Relaxed structures: P63/mmc Hf3Al3C5(0001) on Pnma YScO3(001)

10 cells of Hf3Al3C5(0001) on 2 of YScO3(001), with [1-100] along [100]; the film is strained by −0.4% and −4.7% in the plane and +1.5% along its normal. The learned potential PET-MAD placed the film on the substrate, for up to three pairs of terminations. DFT then relaxed up to 6 Å on each side of the interface, with the rest of the substrate held and the rest of the film rigid, and the same atoms of each slab alone.

The interface (30 Al, 50 C, 30 Hf, 84 O, 28 Sc and 28 Y atoms), relaxed in r2SCAN+rVV10:
250
Lattice="5.7148 0 0 0 15.7767 0 0 0 46.08" pbc="T T F"
O 2.092 0.181 7.054
O 2.09 3.762 7.05
O 2.092 8.069 7.054
O 2.09 11.65 7.05
O 0.326 5.915 7.319
O 0.326 13.804 7.319
Y 3.076 1.974 7.791
Sc 0.224 3.983 7.835
Y 2.609 5.918 7.822
Sc 0.224 7.848 7.84
Y 3.076 9.862 7.791
Sc 0.224 11.872 7.835
Y 2.609 13.807 7.822
Sc 0.224 15.736 7.84
O 5.346 1.972 8.086
O 5.346 9.86 8.086
O 4.062 4.486 8.907
O 4.067 7.343 8.909
O 4.062 12.374 8.907
O 4.067 15.231 8.909
O 1.082 4.363 9.598
O 1.086 7.458 9.597
O 1.082 12.252 9.598
O 1.086 15.346 9.597
O 2.532 1.971 9.865
O 2.532 9.86 9.865
Y 5.357 5.912 10.376
Y 5.357 13.8 10.376
Sc 2.9 3.961 10.542
Sc 2.902 7.87 10.543
Sc 2.9 11.849 10.542
Sc 2.902 15.758 10.543
Y 0.382 1.973 10.653
Y 0.382 9.862 10.653
O 3.196 5.916 11.244
O 3.196 13.805 11.244
O 4.611 0.572 11.582
O 4.612 3.376 11.582
O 4.611 8.46 11.582
O 4.612 11.264 11.582
O 1.756 0.532 12.214
O 1.756 3.413 12.214
O 1.756 8.42 12.214
O 1.756 11.301 12.214
O 0.326 5.916 12.538
O 0.326 13.805 12.538
Y 3.221 1.972 13.137
Y 3.221 9.86 13.137
Sc 0 0 13.24
Sc 0 3.944 13.24
Sc 0 7.888 13.24
Sc 0 11.832 13.24
Y 2.494 5.916 13.342
Y 2.494 13.805 13.342
O 5.389 1.972 13.942
O 5.389 9.86 13.942
O 3.959 4.476 14.265
O 3.959 7.357 14.265
O 3.959 12.364 14.265
O 3.959 15.245 14.265
O 1.102 4.476 14.923
O 1.102 7.357 14.923
O 1.102 12.364 14.923
O 1.102 15.245 14.923
O 2.531 1.972 15.246
O 2.531 9.86 15.246
Y 5.351 5.916 15.846
Y 5.351 13.805 15.846
Sc 2.857 0 15.948
Sc 2.857 3.944 15.948
Sc 2.857 7.888 15.948
Sc 2.857 11.832 15.948
Y 0.364 1.972 16.051
Y 0.364 9.86 16.051
O 3.183 5.916 16.65
O 3.183 13.805 16.65
O 4.613 0.532 16.974
O 4.613 3.413 16.974
O 4.613 8.42 16.974
O 4.613 11.301 16.974
O 1.756 0.532 17.631
O 1.756 3.413 17.631
O 1.756 8.42 17.631
O 1.756 11.301 17.631
O 0.326 5.916 17.955
O 0.326 13.805 17.955
Y 3.221 1.972 18.554
Y 3.221 9.86 18.554
Sc 0 0 18.657
Sc 0 3.944 18.657
Sc 0 7.888 18.657
Sc 0 11.832 18.657
Y 2.494 5.916 18.759
Y 2.494 13.805 18.759
O 5.389 1.972 19.359
O 5.389 9.86 19.359
O 3.959 4.476 19.682
O 3.959 7.357 19.682
O 3.959 12.364 19.682
O 3.959 15.245 19.682
O 1.105 4.547 20.3
O 1.136 7.414 20.326
O 1.136 12.306 20.328
O 1.1 15.176 20.305
O 2.502 1.97 20.674
O 2.574 9.858 20.68
Sc 2.799 3.962 21.346
Y 5.387 5.992 21.267
Y 5.387 13.728 21.28
Sc 2.924 7.926 21.362
Y 0.392 9.86 21.423
Sc 2.923 11.791 21.362
Sc 2.797 15.751 21.351
Y 0.241 1.963 21.523
O 3.199 5.933 22.017
O 3.193 13.779 22.022
O 4.771 8.318 22.344
O 4.772 11.403 22.338
O 4.435 0.555 22.538
O 4.438 3.37 22.543
O 1.49 0.554 22.922
O 1.495 3.396 22.915
O 1.823 8.324 23.074
O 1.82 11.369 23.075
O 0.365 5.924 23.388
O 0.373 13.783 23.398
Y 2.887 1.973 23.855
Sc 5.584 4.031 24.131
Y 2.623 6.178 24.126
Sc 0.039 7.875 24.111
Sc 0.035 11.829 24.112
Y 2.61 13.518 24.131
Sc 5.566 15.694 24.15
Y 2.79 9.844 24.389
O 0.63 9.837 25.034
O 4.633 1.908 25.114
O 4.029 4.883 25.126
O 3.93 7.96 25.051
O 3.934 11.709 25.057
O 4.051 14.759 25.136
Al 1.24 0.382 26.806
Al 1.233 3.478 26.799
Al 1.111 6.663 26.814
Al 0.946 9.826 26.836
Al 1.116 12.985 26.82
Al 4.17 1.928 26.861
Al 4.036 5.029 26.892
Al 3.961 8.162 26.857
Al 3.966 11.49 26.86
Al 4.043 14.614 26.9
C 2.939 9.826 27.376
C 3.111 0.391 27.716
C 3.108 3.472 27.707
C 0.205 5.072 27.711
C 3.034 6.623 27.685
C 0.12 8.236 27.693
C 0.121 11.412 27.699
C 3.036 13.023 27.694
C 0.209 14.571 27.722
C 0.274 1.932 27.772
Hf 2.113 5.072 29.133
Hf 2.072 8.222 29.126
Hf 2.073 11.423 29.128
Hf 2.115 14.572 29.14
Hf 5.014 0.365 29.169
Hf 2.142 1.933 29.153
Hf 5.013 3.501 29.165
Hf 4.967 6.654 29.156
Hf 4.958 9.823 29.172
Hf 4.969 12.991 29.16
C 1.147 6.675 30.432
C 3.979 8.249 30.426
C 1.122 9.821 30.418
C 3.98 11.394 30.429
C 1.149 12.968 30.436
C 1.166 0.356 30.467
C 4.03 1.934 30.477
C 1.165 3.512 30.465
C 4.011 5.085 30.462
C 4.012 14.559 30.467
Hf 3.061 0.356 31.815
Hf 0.206 1.934 31.831
Hf 3.061 3.512 31.813
Hf 0.195 5.088 31.821
Hf 3.047 6.662 31.81
Hf 0.185 8.243 31.82
Hf 3.032 9.821 31.797
Hf 0.186 11.4 31.821
Hf 3.048 12.981 31.811
Hf 0.196 14.556 31.823
C 4.954 0.355 33.173
C 2.097 1.933 33.173
C 4.954 3.511 33.173
C 2.097 5.088 33.173
C 4.954 6.666 33.173
C 2.097 8.244 33.173
C 4.954 9.821 33.173
C 2.097 11.399 33.173
C 4.954 12.977 33.173
C 2.097 14.554 33.173
Hf 1.127 0.357 34.487
Hf 3.985 1.934 34.487
Hf 1.127 3.512 34.487
Hf 3.985 5.09 34.487
Hf 1.127 6.667 34.487
Hf 3.985 8.245 34.487
Hf 1.127 9.823 34.487
Hf 3.985 11.4 34.487
Hf 1.127 12.978 34.487
Hf 3.985 14.556 34.487
C 3.044 0.358 35.888
C 0.186 1.935 35.888
C 3.044 3.513 35.888
C 0.186 5.091 35.888
C 3.044 6.668 35.888
C 0.186 8.246 35.888
C 3.044 9.824 35.888
C 0.186 11.401 35.888
C 3.044 12.979 35.888
C 0.186 14.557 35.888
Al 4.942 0.359 36.813
Al 2.085 1.937 36.813
Al 4.942 3.515 36.813
Al 2.085 5.092 36.813
Al 4.942 6.67 36.813
Al 2.085 8.248 36.813
Al 4.942 9.825 36.813
Al 2.085 11.403 36.813
Al 4.942 12.981 36.813
Al 2.085 14.558 36.813
C 4.935 0.355 38.77
C 2.078 1.933 38.77
C 4.935 3.51 38.77
C 2.078 5.088 38.77
C 4.935 6.666 38.77
C 2.078 8.243 38.77
C 4.935 9.821 38.77
C 2.078 11.399 38.77
C 4.935 12.976 38.77
C 2.078 14.554 38.77
Al 3.068 0.356 39.037
Al 0.21 1.934 39.037
Al 3.068 3.511 39.037
Al 0.21 5.089 39.037
Al 3.068 6.667 39.037
Al 0.21 8.244 39.037
Al 3.068 9.822 39.037
Al 0.21 11.399 39.037
Al 3.068 12.977 39.037
Al 0.21 14.555 39.037

The strained slab of P63/mmc Hf3Al3C5(0001) alone (30 Al, 50 C and 30 Hf atoms), relaxed in r2SCAN+rVV10:
110
Lattice="5.7148 0 0 0 15.7767 0 0 0 25.6" pbc="T T F"
Al 1.168 0.344 6.702
Al 4.027 1.922 6.702
Al 1.168 3.498 6.701
Al 4.027 5.074 6.703
Al 1.167 6.654 6.702
Al 4.027 8.233 6.703
Al 1.168 9.81 6.701
Al 4.027 11.386 6.701
Al 1.168 12.963 6.702
Al 4.026 14.542 6.703
C 3.061 0.343 7.447
C 3.061 6.654 7.443
C 3.061 12.964 7.449
C 0.204 14.542 7.449
C 0.203 1.921 7.452
C 3.06 3.498 7.452
C 0.204 5.076 7.45
C 0.204 8.232 7.451
C 3.06 9.809 7.45
C 0.203 11.387 7.452
Hf 4.996 0.343 8.994
Hf 2.138 1.921 8.993
Hf 4.996 3.498 8.994
Hf 2.138 5.075 8.993
Hf 4.997 6.654 8.994
Hf 2.138 8.232 8.993
Hf 4.996 9.809 8.994
Hf 2.139 11.387 8.993
Hf 4.996 12.964 8.993
Hf 2.138 14.542 8.993
C 1.165 0.343 10.256
C 4.022 1.921 10.257
C 1.165 3.499 10.257
C 4.022 5.077 10.256
C 1.165 6.654 10.256
C 4.022 8.231 10.256
C 1.165 9.809 10.257
C 4.022 11.387 10.257
C 1.165 12.965 10.257
C 4.022 14.542 10.256
Hf 3.066 0.343 11.632
Hf 0.208 1.921 11.632
Hf 3.066 3.498 11.632
Hf 0.208 5.076 11.632
Hf 3.066 6.654 11.632
Hf 0.208 8.232 11.632
Hf 3.066 9.809 11.632
Hf 0.208 11.387 11.632
Hf 3.066 12.964 11.632
Hf 0.208 14.542 11.632
C 4.966 0.343 12.982
C 2.109 1.921 12.982
C 4.966 3.498 12.982
C 2.109 5.076 12.982
C 4.966 6.654 12.982
C 2.109 8.231 12.982
C 4.966 9.809 12.982
C 2.109 11.386 12.982
C 4.966 12.964 12.982
C 2.109 14.542 12.982
Hf 1.139 0.344 14.296
Hf 3.997 1.922 14.296
Hf 1.139 3.5 14.296
Hf 3.997 5.077 14.296
Hf 1.139 6.655 14.296
Hf 3.997 8.233 14.296
Hf 1.139 9.81 14.296
Hf 3.997 11.388 14.296
Hf 1.139 12.966 14.296
Hf 3.997 14.543 14.296
C 3.056 0.345 15.697
C 0.198 1.923 15.697
C 3.056 3.501 15.697
C 0.198 5.078 15.697
C 3.056 6.656 15.697
C 0.198 8.234 15.697
C 3.056 9.811 15.697
C 0.198 11.389 15.697
C 3.056 12.967 15.697
C 0.198 14.544 15.697
Al 4.954 0.347 16.622
Al 2.097 1.925 16.622
Al 4.954 3.502 16.622
Al 2.097 5.08 16.622
Al 4.954 6.657 16.622
Al 2.097 8.235 16.622
Al 4.954 9.813 16.622
Al 2.097 11.39 16.622
Al 4.954 12.968 16.622
Al 2.097 14.546 16.622
C 4.947 0.343 18.579
C 2.09 1.92 18.579
C 4.947 3.498 18.579
C 2.09 5.076 18.579
C 4.947 6.653 18.579
C 2.09 8.231 18.579
C 4.947 9.809 18.579
C 2.09 11.386 18.579
C 4.947 12.964 18.579
C 2.09 14.542 18.579
Al 3.08 0.344 18.846
Al 0.222 1.921 18.846
Al 3.08 3.499 18.846
Al 0.222 5.077 18.846
Al 3.08 6.654 18.846
Al 0.222 8.232 18.846
Al 3.08 9.809 18.846
Al 0.222 11.387 18.846
Al 3.08 12.965 18.846
Al 0.222 14.543 18.846

The interface (30 Al, 50 C, 30 Hf, 84 O, 28 Sc and 28 Y atoms), relaxed in r2SCAN+rVV10:
250
Lattice="5.7148 0 0 0 15.7767 0 0 0 46.08" pbc="T T F"
O 2.092 0.181 7.086
O 2.09 3.762 7.082
O 2.092 8.069 7.086
O 2.09 11.65 7.082
O 0.326 5.915 7.351
O 0.326 13.804 7.351
Y 3.076 1.974 7.823
Y 3.076 9.862 7.823
Sc 0.224 3.983 7.867
Y 2.609 5.918 7.854
Sc 0.224 7.848 7.872
Sc 0.224 11.872 7.867
Y 2.609 13.807 7.854
Sc 0.224 15.736 7.872
O 5.346 1.972 8.118
O 5.346 9.86 8.118
O 4.062 4.486 8.939
O 4.067 7.343 8.941
O 4.062 12.374 8.939
O 4.067 15.231 8.941
O 1.082 4.363 9.629
O 1.086 7.458 9.629
O 1.082 12.252 9.629
O 1.086 15.346 9.629
O 2.532 1.971 9.897
O 2.532 9.86 9.897
Y 5.357 5.912 10.408
Y 5.357 13.8 10.408
Sc 2.9 3.961 10.574
Sc 2.902 7.87 10.575
Sc 2.9 11.849 10.574
Sc 2.902 15.758 10.575
Y 0.382 1.973 10.684
Y 0.382 9.862 10.684
O 3.196 5.916 11.275
O 3.196 13.805 11.275
O 4.611 0.572 11.614
O 4.612 3.376 11.614
O 4.611 8.46 11.614
O 4.612 11.264 11.614
O 1.756 0.532 12.246
O 1.756 3.413 12.246
O 1.756 8.42 12.246
O 1.756 11.301 12.246
O 0.326 5.916 12.57
O 0.326 13.805 12.57
Y 3.221 1.972 13.169
Y 3.221 9.86 13.169
Sc 0 0 13.272
Sc 0 3.944 13.272
Sc 0 7.888 13.272
Sc 0 11.832 13.272
Y 2.494 5.916 13.374
Y 2.494 13.805 13.374
O 5.389 1.972 13.974
O 5.389 9.86 13.974
O 3.959 4.476 14.297
O 3.959 7.357 14.297
O 3.959 12.364 14.297
O 3.959 15.245 14.297
O 1.102 4.476 14.955
O 1.102 7.357 14.955
O 1.102 12.364 14.955
O 1.102 15.245 14.955
O 2.531 1.972 15.278
O 2.531 9.86 15.278
Y 5.351 5.916 15.878
Y 5.351 13.805 15.878
Sc 2.857 0 15.98
Sc 2.857 3.944 15.98
Sc 2.857 7.888 15.98
Sc 2.857 11.832 15.98
Y 0.364 1.972 16.083
Y 0.364 9.86 16.083
O 3.183 5.916 16.682
O 3.183 13.805 16.682
O 4.613 0.532 17.005
O 4.613 3.413 17.005
O 4.613 8.42 17.005
O 4.613 11.301 17.005
O 1.756 0.532 17.663
O 1.756 3.413 17.663
O 1.756 8.42 17.663
O 1.756 11.301 17.663
O 0.326 5.916 17.986
O 0.326 13.805 17.986
Y 3.221 1.972 18.586
Y 3.221 9.86 18.586
Sc 0 0 18.689
Sc 0 3.944 18.689
Sc 0 7.888 18.689
Sc 0 11.832 18.689
Y 2.494 5.916 18.791
Y 2.494 13.805 18.791
O 5.389 1.972 19.391
O 5.389 9.86 19.391
O 3.959 4.476 19.714
O 3.959 7.357 19.714
O 3.959 12.364 19.714
O 3.959 15.245 19.714
O 1.164 4.518 20.346
O 1.128 7.367 20.335
O 1.128 12.354 20.335
O 1.164 15.203 20.347
O 2.542 9.86 20.693
O 2.531 1.972 20.779
Y 5.347 5.921 21.29
Y 5.347 13.8 21.29
Sc 2.845 0.004 21.437
Sc 2.845 3.94 21.435
Sc 2.867 7.92 21.359
Y 0.379 9.859 21.436
Sc 2.867 11.8 21.358
Y 0.336 1.972 21.58
O 3.153 5.952 22.07
O 3.153 13.768 22.07
O 4.799 0.179 22.162
O 4.798 3.765 22.162
O 4.711 8.325 22.286
O 4.711 11.395 22.285
O 1.675 8.316 23.025
O 1.675 11.402 23.025
O 1.672 0.545 23.227
O 1.67 3.401 23.225
O 0.287 5.997 23.654
O 0.288 13.722 23.652
Sc 5.44 3.971 24.007
Sc 5.53 7.978 24.038
Sc 5.531 11.741 24.037
Sc 5.44 15.749 24.007
Y 2.486 6.163 24.096
Y 2.486 13.554 24.095
O 4.917 1.972 24.216
Y 2.596 9.859 24.37
Y 2.778 1.977 24.601
O 3.681 7.939 24.844
O 0.375 9.859 24.809
O 3.682 11.777 24.845
O 3.699 4.544 24.879
O 3.704 15.167 24.88
Al 3.696 4.963 26.675
Al 3.645 8.166 26.697
Al 0.653 9.857 26.698
Al 3.646 11.547 26.698
Al 3.698 14.748 26.675
C 2.619 9.857 26.977
C 2.651 6.559 27.139
Al 0.769 6.669 27.113
Al 0.77 13.043 27.114
C 2.651 13.153 27.14
Al 0.811 0.391 27.188
Al 0.81 3.543 27.187
C 5.483 8.249 27.224
C 5.483 11.463 27.226
C 2.662 0.455 27.295
C 2.662 3.477 27.292
C 5.495 5.083 27.261
C 5.495 14.627 27.264
C 5.574 1.966 27.375
Al 3.74 1.966 27.497
Al 2.658 9.856 29.028
Al 2.708 6.674 29.129
Al 2.708 13.038 29.13
Al 5.486 5.123 29.216
Al 5.508 8.296 29.161
Al 5.508 11.415 29.162
Al 5.486 14.588 29.218
Al 2.661 0.332 29.258
Al 5.618 1.967 29.311
Al 2.661 3.602 29.256
C 3.647 1.967 30.038
C 3.609 8.284 30.04
C 3.609 11.427 30.041
C 0.782 0.369 30.131
C 0.782 3.565 30.13
C 3.628 5.133 30.117
C 0.772 6.701 30.063
C 0.772 9.855 30.061
C 0.772 13.01 30.064
C 3.628 14.578 30.118
Hf 4.571 0.38 31.531
Hf 1.719 1.967 31.541
Hf 4.571 3.555 31.531
Hf 1.707 5.142 31.517
Hf 4.563 6.714 31.5
Hf 1.709 8.285 31.463
Hf 4.554 9.855 31.48
Hf 1.709 11.425 31.464
Hf 4.563 12.997 31.501
Hf 1.707 14.569 31.518
C 2.678 0.39 32.807
C 5.535 1.967 32.807
C 2.678 3.545 32.807
C 5.535 5.122 32.807
C 2.678 6.7 32.807
C 5.535 8.278 32.807
C 2.678 9.855 32.807
C 5.535 11.433 32.807
C 2.678 13.011 32.807
C 5.535 14.589 32.807
Hf 0.78 0.389 34.184
Hf 3.638 1.966 34.184
Hf 0.78 3.544 34.184
Hf 3.638 5.122 34.184
Hf 0.78 6.699 34.184
Hf 3.638 8.277 34.184
Hf 0.78 9.855 34.184
Hf 3.638 11.432 34.184
Hf 0.78 13.01 34.184
Hf 3.638 14.588 34.184
C 4.598 0.387 35.559
C 1.741 1.965 35.559
C 4.598 3.543 35.559
C 1.741 5.12 35.559
C 4.598 6.698 35.559
C 1.741 8.276 35.559
C 4.598 9.853 35.559
C 1.741 11.431 35.559
C 4.598 13.009 35.559
C 1.741 14.586 35.559
Hf 2.717 0.387 36.8
Hf 5.574 1.965 36.8
Hf 2.717 3.542 36.8
Hf 5.574 5.12 36.8
Hf 2.717 6.698 36.8
Hf 5.574 8.275 36.8
Hf 2.717 9.853 36.8
Hf 5.574 11.431 36.8
Hf 2.717 13.009 36.8
Hf 5.574 14.586 36.8
C 0.777 0.388 38.432
C 3.635 1.965 38.432
C 0.777 3.543 38.432
C 3.635 5.12 38.432
C 0.777 6.698 38.432
C 3.635 8.276 38.432
C 0.777 9.854 38.432
C 3.635 11.431 38.432
C 0.777 13.009 38.432
C 3.635 14.587 38.432
Al 4.612 0.388 39.051
Al 1.754 1.965 39.051
Al 4.612 3.543 39.051
Al 1.754 5.121 39.051
Al 4.612 6.698 39.051
Al 1.754 8.276 39.051
Al 4.612 9.854 39.051
Al 1.754 11.431 39.051
Al 4.612 13.009 39.051
Al 1.754 14.587 39.051

The strained slab of P63/mmc Hf3Al3C5(0001) alone (30 Al, 50 C and 30 Hf atoms), relaxed in r2SCAN+rVV10:
110
Lattice="5.7148 0 0 0 15.7767 0 0 0 25.6" pbc="T T F"
Al 0.799 0.389 6.765
Al 3.656 1.966 6.765
Al 0.799 3.544 6.765
Al 3.656 5.122 6.765
Al 0.799 6.699 6.765
Al 3.657 8.277 6.765
Al 0.799 9.855 6.765
Al 3.656 11.432 6.765
Al 0.799 13.01 6.765
Al 3.657 14.588 6.765
C 2.66 0.389 7.018
C 5.518 1.967 7.018
C 2.66 3.544 7.018
C 5.518 5.122 7.018
C 2.66 6.7 7.018
C 5.518 8.277 7.018
C 2.66 9.855 7.018
C 5.518 11.433 7.018
C 2.661 13.01 7.018
C 5.518 14.588 7.018
Al 2.677 0.389 8.983
Al 5.534 1.967 8.982
Al 2.677 3.545 8.983
Al 5.534 5.122 8.982
Al 2.677 6.7 8.983
Al 5.534 8.278 8.983
Al 2.677 9.855 8.983
Al 5.534 11.433 8.982
Al 2.677 13.011 8.983
Al 5.534 14.588 8.983
C 0.776 0.389 9.888
C 3.633 1.967 9.888
C 0.776 3.545 9.888
C 3.633 5.122 9.888
C 0.776 6.7 9.888
C 3.633 8.277 9.888
C 0.776 9.855 9.888
C 3.633 11.433 9.888
C 0.776 13.011 9.888
C 3.633 14.588 9.888
Hf 4.574 0.389 11.301
Hf 1.716 1.967 11.301
Hf 4.574 3.544 11.301
Hf 1.716 5.122 11.301
Hf 4.574 6.7 11.301
Hf 1.716 8.277 11.301
Hf 4.574 9.855 11.301
Hf 1.716 11.433 11.301
Hf 4.574 13.01 11.301
Hf 1.716 14.588 11.301
C 2.684 0.389 12.609
C 5.542 1.967 12.609
C 2.684 3.545 12.609
C 5.542 5.122 12.609
C 2.684 6.7 12.609
C 5.542 8.278 12.609
C 2.684 9.855 12.609
C 5.542 11.433 12.609
C 2.684 13.011 12.609
C 5.542 14.588 12.609
Hf 0.787 0.389 13.986
Hf 3.644 1.966 13.986
Hf 0.787 3.544 13.986
Hf 3.644 5.122 13.986
Hf 0.787 6.699 13.986
Hf 3.644 8.277 13.986
Hf 0.787 9.854 13.986
Hf 3.644 11.432 13.986
Hf 0.787 13.01 13.986
Hf 3.644 14.588 13.986
C 4.605 0.387 15.361
C 1.747 1.965 15.361
C 4.605 3.542 15.361
C 1.747 5.12 15.361
C 4.605 6.698 15.361
C 1.747 8.275 15.361
C 4.605 9.853 15.361
C 1.747 11.431 15.361
C 4.605 13.008 15.361
C 1.747 14.586 15.361
Hf 2.723 0.387 16.602
Hf 5.58 1.965 16.602
Hf 2.723 3.542 16.602
Hf 5.58 5.12 16.602
Hf 2.723 6.697 16.602
Hf 5.58 8.275 16.602
Hf 2.723 9.853 16.602
Hf 5.58 11.431 16.602
Hf 2.723 13.008 16.602
Hf 5.58 14.586 16.602
C 0.784 0.387 18.234
C 3.641 1.965 18.234
C 0.784 3.543 18.234
C 3.641 5.12 18.234
C 0.784 6.698 18.234
C 3.641 8.276 18.234
C 0.784 9.853 18.234
C 3.641 11.431 18.234
C 0.784 13.009 18.234
C 3.641 14.586 18.234
Al 4.618 0.387 18.853
Al 1.761 1.965 18.853
Al 4.618 3.543 18.853
Al 1.761 5.12 18.853
Al 4.618 6.698 18.853
Al 1.761 8.276 18.853
Al 4.618 9.853 18.853
Al 1.761 11.431 18.853
Al 4.618 13.009 18.853
Al 1.761 14.586 18.853
